Relaxed point defects in CuBSe2 (I-42d)

Each is one defect in a periodic cell, named by the atoms that it adds and removes. Nearby atoms may have rearranged, and its site needn't be the most stable one. Unless it was free, the lattice is the bulk crystal's, which may come from another functional.

Cu in place of one Se atom (B12Cu13Se23, charge +1), loosely relaxed in r2SCAN:
48
Lattice="-7.9316 2.6439 -4.8351 -2.6439 7.9316 4.8351 2.6439 7.9316 -4.8351" pbc="T T T"
Cu -5.279 7.919 -7.281
Cu -5.282 13.177 -7.278
B -2.633 10.463 -7.191
Se -6.613 6.375 -6.079
Se -6.551 11.622 -6.084
Se -3.956 9.432 -6.021
B -5.299 5.329 -4.908
Cu -7.885 13.184 -4.857
Cu -2.631 13.184 -4.852
Cu -2.595 7.889 -4.811
B -5.272 10.539 -4.837
Se -4.225 6.577 -3.651
Cu -6.197 3.933 -3.623
Se 1.087 6.592 -3.626
Se -6.373 9.241 -3.641
Se -1.04 9.256 -3.633
Se -4.203 11.874 -3.635
Se -6.341 14.518 -3.64
B -5.277 7.914 -2.46
Cu -2.657 5.254 -2.442
B 0.017 7.903 -2.428
Cu -7.932 10.585 -2.431
Cu -2.635 10.555 -2.427
B -5.271 13.198 -2.439
Se -6.586 6.82 -1.252
Se -1.283 1.577 -1.211
Se -3.975 3.671 -1.231
Se -1.327 6.841 -1.249
Se -9.228 9.037 -1.176
Se -3.965 8.993 -1.225
Se -1.286 12.118 -1.226
Se -6.631 12.151 -1.217
Se -3.934 14.285 -1.233
Cu -0.03 0.037 0.007
B -2.608 2.643 0.004
Cu -0.006 5.288 -0.045
B -7.921 7.909 -0.017
B -2.641 7.924 -0.033
Cu -5.298 10.569 -0.032
B -2.614 13.195 -0.037
Se -1.532 3.968 1.196
Se -3.704 6.59 1.181
Se -6.85 9.246 1.197
Se -1.559 9.244 1.178
Se -3.711 11.883 1.172
B -2.63 5.304 2.422
Cu -5.244 7.935 2.395
B -2.621 10.57 2.374

Cu in place of one Se atom (B12Cu13Se23, charge -1), loosely relaxed in r2SCAN:
48
Lattice="-7.9316 2.6439 -4.8351 -2.6439 7.9316 4.8351 2.6439 7.9316 -4.8351" pbc="T T T"
Cu -5.275 7.993 -7.377
B -2.766 10.478 -7.136
Se -6.643 6.48 -6.189
Se -6.553 11.598 -6.088
Se -3.969 9.347 -5.946
B -5.459 5.341 -4.997
Cu -7.895 13.159 -4.867
Cu -2.59 7.837 -4.756
B -5.292 10.499 -4.845
Cu -7.689 2.979 -4.591
Se -4.285 6.575 -3.663
Se 1.09 6.675 -3.714
Se -4.202 11.864 -3.664
Se -6.347 14.523 -3.677
Cu -5.755 3.958 -3.629
Se -6.396 9.233 -3.619
Se -1.055 9.236 -3.602
Cu -7.715 4.965 -2.656
B -5.299 7.889 -2.452
B -5.274 13.202 -2.478
Cu -2.738 5.243 -2.437
B 0.004 7.891 -2.431
Cu -7.945 10.581 -2.408
Cu -2.648 10.553 -2.42
Se -6.634 6.783 -1.299
Se -6.647 12.215 -1.27
Se -1.259 1.566 -1.179
Se -3.958 3.609 -1.179
Se -1.35 6.821 -1.243
Se -4.005 8.998 -1.204
Se -1.301 12.125 -1.218
Se -3.938 14.288 -1.249
Se -9.253 9.056 -1.131
Cu -5.265 5.257 -0.054
B -2.595 2.633 0.033
Cu -0.035 5.273 -0.004
B -7.906 7.91 -0.032
B -2.658 7.924 -0.036
Cu -5.388 10.597 -0.017
B -2.628 13.224 -0.036
Se -3.702 6.579 1.188
Se -6.87 9.212 1.236
Se -1.588 9.249 1.186
Se -3.756 11.905 1.159
Se -1.504 3.915 1.265
B -2.611 5.298 2.435
Cu -5.227 7.938 2.423
B -2.67 10.615 2.375

Cu in place of one Se atom (B12Cu13Se23, charge -3), loosely relaxed in r2SCAN:
48
Lattice="-7.9316 2.6439 -4.8351 -2.6439 7.9316 4.8351 2.6439 7.9316 -4.8351" pbc="T T T"
Cu -5.095 10.458 -9.286
Cu -4.98 8.387 -7.693
B -3.769 10.217 -7.731
Cu -4.661 12.126 -7.184
Se -6.531 6.541 -6.235
Se -6.615 11.577 -6.005
Se -3.999 9.398 -5.838
B -5.288 5.407 -5.017
Cu -7.891 7.855 -4.797
Cu -2.525 7.898 -4.759
B -5.327 10.486 -4.766
Cu -5.732 3.864 -3.916
Se -6.321 14.547 -3.757
Se 0.878 6.618 -3.655
Se -4.171 11.891 -3.698
Se -4.172 6.644 -3.643
Se -1.042 9.285 -3.552
Se -6.396 9.246 -3.525
B -5.216 13.264 -2.556
B -5.258 7.893 -2.422
B -0.1 7.891 -2.372
Cu -2.661 10.597 -2.397
Cu -7.933 10.68 -2.376
Cu -2.743 5.26 -2.303
Se -6.586 6.763 -1.322
Se -9.252 9.035 -1.269
Se -6.552 12.304 -1.325
Se -3.936 14.353 -1.301
Se -3.995 9.038 -1.169
Se -1.336 12.176 -1.196
Se -1.151 1.544 -1.051
Se -3.815 3.543 -1.137
Se -1.358 6.821 -1.126
Cu -5.163 5.198 -0.176
B -7.872 7.918 -0.136
B -2.683 7.946 0.02
Cu -5.437 10.604 0
Cu -0.015 10.566 -0.027
B -2.752 13.21 -0.022
B -2.483 2.722 0.093
Se -3.756 6.636 1.213
Se -7.08 9.333 1.174
Se -1.6 9.291 1.219
Se -3.807 11.883 1.212
Se -1.446 3.93 1.392
B -2.61 5.314 2.36
Cu -5.289 8.157 2.423
B -2.634 10.638 2.47

Cu in place of one Se atom (B12Cu13Se23, charge -2, atomic moments summing to 0.7 μB), loosely relaxed in r2SCAN:
48
Lattice="-7.9316 2.6439 -4.8351 -2.6439 7.9316 4.8351 2.6439 7.9316 -4.8351" pbc="T T T"
Cu -5.08 10.45 -9.286
B -3.726 10.121 -7.756
Cu -5.139 8.188 -7.513
Cu -4.733 12.083 -7.342
Se -6.533 6.536 -6.173
Se -6.608 11.606 -6.029
Se -3.996 9.41 -5.876
B -5.263 5.42 -4.964
Cu -7.904 7.899 -4.78
Cu -2.525 7.922 -4.772
B -5.337 10.516 -4.786
Cu -5.715 3.789 -3.984
Se 0.916 6.636 -3.665
Se -4.159 11.907 -3.714
Se -6.326 14.528 -3.746
Se -4.156 6.663 -3.632
Se -1.041 9.298 -3.572
Se -6.389 9.269 -3.534
B -5.213 13.248 -2.549
B -5.261 7.911 -2.419
B -0.081 7.917 -2.38
Cu -2.665 10.586 -2.406
Cu -7.928 10.685 -2.354
Cu -2.71 5.278 -2.308
Se -6.589 6.761 -1.339
Se -6.545 12.3 -1.297
Se -3.934 14.347 -1.289
Se -3.831 3.583 -1.161
Se -9.246 9.037 -1.239
Se -4.004 9.051 -1.158
Se -1.331 12.17 -1.205
Se -1.161 1.575 -1.069
Se -1.351 6.847 -1.14
Cu -5.141 5.249 -0.157
B -7.881 7.882 -0.14
B -2.676 7.962 0.019
Cu -5.446 10.601 0.029
Cu -0.019 10.566 -0.026
B -2.725 13.211 -0.035
B -2.5 2.753 0.07
Se -3.751 6.659 1.231
Se -7.088 9.281 1.18
Se -1.586 9.296 1.227
Se -3.785 11.895 1.21
Se -1.46 3.948 1.375
B -2.626 5.323 2.377
Cu -5.285 8.141 2.455
B -2.621 10.649 2.457

B in place of one Se atom (B13Cu12Se23, charge +1), relaxed in r2SCAN:
48
Lattice="-7.9316 2.6439 -4.8351 -2.6439 7.9316 4.8351 2.6439 7.9316 -4.8351" pbc="T T T"
Cu -5.315 7.915 -7.233
Se -3.967 9.512 -6.075
Se -6.568 11.671 -6.104
Se -6.599 6.331 -6.022
Cu -2.658 7.926 -4.881
B -5.308 10.564 -4.866
B -0.025 10.593 -4.812
B -5.321 15.849 -4.85
B -5.42 5.14 -4.727
Cu -7.708 2.975 -4.465
Se 1.087 6.633 -3.65
B -6.034 3.96 -3.647
Se -4.241 6.564 -3.643
Se -6.374 9.235 -3.644
Se -1.096 9.246 -3.63
Se -4.232 11.888 -3.645
Se -6.384 14.526 -3.638
Cu -7.683 4.96 -2.768
B -5.419 2.763 -2.539
B -5.285 7.895 -2.452
Cu -2.646 5.309 -2.427
B -0.01 7.924 -2.43
Cu -7.946 10.542 -2.416
Cu -2.666 10.575 -2.44
B -5.325 13.202 -2.42
B -0.031 13.264 -2.381
Cu -2.657 15.885 -2.396
Se -3.955 3.721 -1.255
Se -6.649 6.777 -1.325
Se -1.297 1.561 -1.163
Se -1.313 6.845 -1.218
Se -3.965 8.989 -1.222
Se -6.619 12.084 -1.204
Se -1.329 12.138 -1.217
Se -3.975 14.283 -1.215
Se -9.293 9.079 -1.11
Cu -5.297 5.266 -0.04
Cu -0.019 5.263 0.005
B -2.647 7.925 -0.018
Cu -5.254 10.553 -0.011
Cu 0.002 10.555 -0.023
B -2.645 13.214 -0.002
Se -1.572 3.962 1.236
Se -3.736 6.609 1.192
Se -1.568 9.233 1.202
Se -6.875 9.265 1.172
Se -3.713 11.894 1.221
B -2.633 10.579 2.434

B in place of one Se atom (B13Cu12Se23, charge -1), relaxed in r2SCAN:
48
Lattice="-7.9316 2.6439 -4.8351 -2.6439 7.9316 4.8351 2.6439 7.9316 -4.8351" pbc="T T T"
Cu -5.319 7.945 -7.218
Se -3.953 9.546 -6.085
Se -6.61 11.674 -6.061
Se -6.58 6.31 -6.014
Cu -2.687 7.956 -4.85
B -5.301 10.561 -4.883
B -5.32 15.855 -4.869
Cu -7.93 7.865 -4.819
B -5.348 5.103 -4.708
Cu -7.72 3.046 -4.442
B -6.045 3.954 -3.646
Se -4.233 6.584 -3.628
Se 1.074 6.654 -3.64
Se -6.37 9.242 -3.635
Se -1.102 9.251 -3.623
Se -4.234 11.897 -3.639
Se -6.387 14.544 -3.627
Cu -7.711 4.904 -2.833
B -5.36 2.805 -2.578
Cu -2.653 5.305 -2.398
B -5.303 7.88 -2.447
B -0.015 7.932 -2.412
Cu -7.946 10.568 -2.411
Cu -2.666 10.58 -2.42
B -5.318 13.202 -2.431
B -0.016 13.258 -2.391
Cu -2.666 15.883 -2.412
Se -6.689 6.77 -1.339
Se -1.339 1.572 -1.189
Se -3.969 3.735 -1.214
Se -1.312 6.834 -1.19
Se -3.974 8.974 -1.216
Se -6.592 12.109 -1.193
Se -1.345 12.164 -1.204
Se -3.987 14.304 -1.208
Se -9.31 9.096 -1.103
B -2.671 2.676 -0.003
Cu -5.324 5.306 -0.024
B -2.649 7.92 -0.012
Cu -5.247 10.548 0.004
Cu -0.015 10.58 -0.007
B -2.661 13.244 0.005
Se -3.739 6.611 1.201
Se -6.882 9.255 1.162
Se -1.589 9.254 1.213
Se -3.72 11.909 1.227
Se -1.571 3.95 1.264
B -2.649 10.59 2.446

B in place of one Se atom (B13Cu12Se23, charge -3), loosely relaxed in r2SCAN:
48
Lattice="-7.9316 2.6439 -4.8351 -2.6439 7.9316 4.8351 2.6439 7.9316 -4.8351" pbc="T T T"
B -3.363 10.453 -7.836
Cu -5.296 7.767 -7.239
Se -4.016 9.428 -6.135
Se -6.529 11.668 -6.13
Se -6.695 6.366 -5.962
Cu -2.668 7.864 -4.87
B -5.266 10.525 -4.928
Cu -7.873 13.185 -4.852
Cu -7.607 2.71 -4.484
B -6.013 5.377 -4.258
Se -4.087 11.866 -3.797
Se -1.023 9.213 -3.652
Se -6.287 14.487 -3.669
B -6.212 3.956 -3.619
Se -4.37 6.588 -3.607
Se 1.094 6.56 -3.632
Se -6.361 9.29 -3.632
Cu -7.562 5.211 -2.727
Cu -2.609 10.546 -2.478
B -5.179 13.074 -2.527
B 0.027 7.909 -2.438
B -5.259 7.977 -2.405
Cu -7.868 10.656 -2.356
Cu -2.755 5.321 -2.342
Se -6.495 12.242 -1.299
Se -3.915 14.26 -1.253
Se -3.801 3.566 -1.184
Se -6.553 6.869 -1.207
Se -1.336 6.882 -1.211
Se -9.246 9.021 -1.213
Se -3.96 9.08 -1.181
Se -1.306 12.12 -1.212
Se -1.221 1.484 -1.117
Cu -5.074 5.246 -0.14
B -7.898 7.908 -0.052
B -2.516 2.696 0.034
Cu -0.058 5.341 0.022
B -2.641 7.985 -0.001
Cu -5.399 10.594 -0.031
B -2.655 13.183 -0.002
Se -3.708 6.651 1.221
Se -7.028 9.298 1.165
Se -1.553 9.283 1.232
Se -3.771 11.884 1.232
Se -1.492 3.96 1.336
B -2.621 5.303 2.417
Cu -5.346 8.048 2.443
B -2.671 10.584 2.481

B in place of one Se atom (B13Cu12Se23, charge -2, atomic moments summing to 0.7 μB), loosely relaxed in r2SCAN:
48
Lattice="-7.9316 2.6439 -4.8351 -2.6439 7.9316 4.8351 2.6439 7.9316 -4.8351" pbc="T T T"
Cu -4.996 10.674 -9.273
B -3.288 10.435 -7.845
Cu -5.283 7.803 -7.243
Se -3.989 9.463 -6.138
Se -6.54 11.669 -6.129
Se -6.659 6.356 -5.964
Cu -2.66 7.887 -4.885
B -5.264 10.546 -4.932
Cu -7.889 13.179 -4.851
B -5.905 5.386 -4.287
Se -4.101 11.886 -3.783
Se -6.351 9.274 -3.655
Se -6.306 14.48 -3.668
B -6.185 3.954 -3.632
Se -4.32 6.591 -3.587
Se 1.076 6.568 -3.619
Se -1.046 9.224 -3.644
Cu -7.61 5.167 -2.813
Cu -2.632 10.559 -2.463
B -5.206 13.078 -2.51
B 0.011 7.919 -2.43
B -5.259 7.972 -2.412
Cu -7.861 10.617 -2.388
Cu -2.706 5.298 -2.326
Se -6.582 6.825 -1.269
Se -6.508 12.196 -1.284
Se -3.839 3.607 -1.176
Se -1.329 6.878 -1.201
Se -9.25 9.035 -1.192
Se -3.967 9.064 -1.178
Se -1.314 12.124 -1.205
Se -3.935 14.258 -1.246
Se -1.242 1.508 -1.109
Cu -5.104 5.288 -0.12
B -7.915 7.88 -0.072
B -2.557 2.709 0.035
Cu -0.057 5.313 0.027
B -2.642 7.978 0.005
Cu -5.352 10.598 -0.018
B -2.657 13.19 -0.004
Se -6.995 9.263 1.134
Se -3.72 6.663 1.227
Se -1.55 9.272 1.235
Se -3.746 11.883 1.245
Se -1.528 3.974 1.328
B -2.648 5.323 2.44
Cu -5.34 8.031 2.461
B -2.658 10.573 2.483

B in place of one Cu atom (B13Cu11Se24, charge +2), loosely relaxed in r2SCAN:
48
Lattice="-7.9316 2.6439 -4.8351 -2.6439 7.9316 4.8351 2.6439 7.9316 -4.8351" pbc="T T T"
Cu -5.292 7.953 -7.247
B -2.696 10.476 -7.21
Se -6.619 6.371 -6.076
Se -3.97 9.436 -5.962
Se -6.578 11.676 -6.019
B -5.34 5.28 -4.925
Cu -2.682 13.21 -4.861
B -0.03 10.549 -4.76
B -5.305 10.565 -4.818
Cu -7.886 13.258 -4.839
B -5.304 15.913 -4.759
Cu -2.657 7.842 -4.746
Se -6.527 3.846 -3.681
Se 1.24 6.718 -3.707
Se -4.312 6.525 -3.585
Se -6.397 9.241 -3.627
Se -1.078 9.239 -3.597
Se -4.228 11.902 -3.629
Se -6.373 14.57 -3.601
Cu -7.942 5.308 -2.415
Cu -2.642 5.276 -2.435
B -5.335 7.935 -2.42
B 0.062 7.998 -2.416
Cu -7.933 10.587 -2.426
Cu -2.668 10.573 -2.431
B -5.288 13.22 -2.425
Se -1.288 6.852 -1.276
Se -1.217 1.422 -1.155
Se -3.946 3.676 -1.225
Se -6.694 6.912 -1.204
Se -3.984 9.018 -1.221
Se -6.618 12.136 -1.21
Se -1.299 12.123 -1.248
Se -3.955 14.299 -1.197
Se -9.368 9.181 -1.142
B -2.633 7.942 -0.075
B -2.588 13.209 -0.101
B -0.005 0.009 -0.007
Cu -0.016 5.289 -0.027
Cu -5.251 10.621 0.03
Se -3.74 6.627 1.134
Se -1.526 9.244 1.139
Se -1.575 3.999 1.221
Se -6.847 9.283 1.235
Se -3.64 11.924 1.228
B -2.732 5.339 2.375
Cu -5.282 7.92 2.411
B -2.548 10.53 2.364

B in place of one Cu atom (B13Cu11Se24, charge +1, atomic moments summing to 0.6 μB), loosely relaxed in r2SCAN:
48
Lattice="-7.9316 2.6439 -4.8351 -2.6439 7.9316 4.8351 2.6439 7.9316 -4.8351" pbc="T T T"
Cu -5.285 7.95 -7.281
B -2.711 10.497 -7.252
Se -6.617 6.384 -6.087
Se -3.974 9.446 -5.984
Se -6.59 11.682 -6.021
B -5.353 5.268 -4.931
Cu -2.645 7.858 -4.773
B -5.306 10.568 -4.826
B -0.094 10.65 -4.824
Cu -7.914 13.232 -4.805
Cu -2.683 13.221 -4.84
B -5.233 15.829 -4.789
Se -6.533 3.84 -3.711
Se 1.233 6.738 -3.724
Se -4.301 6.532 -3.621
Se -6.391 9.237 -3.619
Se -1.091 9.277 -3.624
Se -4.223 11.887 -3.613
Se -6.342 14.535 -3.603
Cu -7.975 5.303 -2.461
B 0.057 8.014 -2.45
Cu -2.635 5.298 -2.446
B -5.315 7.912 -2.425
Cu -7.953 10.537 -2.392
Cu -2.663 10.574 -2.406
B -5.287 13.201 -2.413
Se -4.026 3.76 -1.254
Se -1.284 6.862 -1.276
Se -6.64 6.836 -1.227
Se -3.977 8.999 -1.21
Se -6.624 12.118 -1.205
Se -1.294 12.129 -1.229
Se -3.941 14.291 -1.202
Se -1.275 1.547 -1.088
Se -9.291 9.067 -1.079
B -2.578 13.222 -0.078
Cu -0.012 5.295 -0.022
B -2.631 7.932 -0.043
Cu -5.26 10.595 0.038
Se -1.608 4.028 1.204
Se -3.73 6.628 1.181
Se -1.551 9.233 1.197
Se -3.655 11.929 1.224
Se -6.826 9.245 1.252
B -2.683 5.343 2.415
B -2.607 10.544 2.402
Cu -5.23 7.958 2.476
B -2.628 7.921 4.715
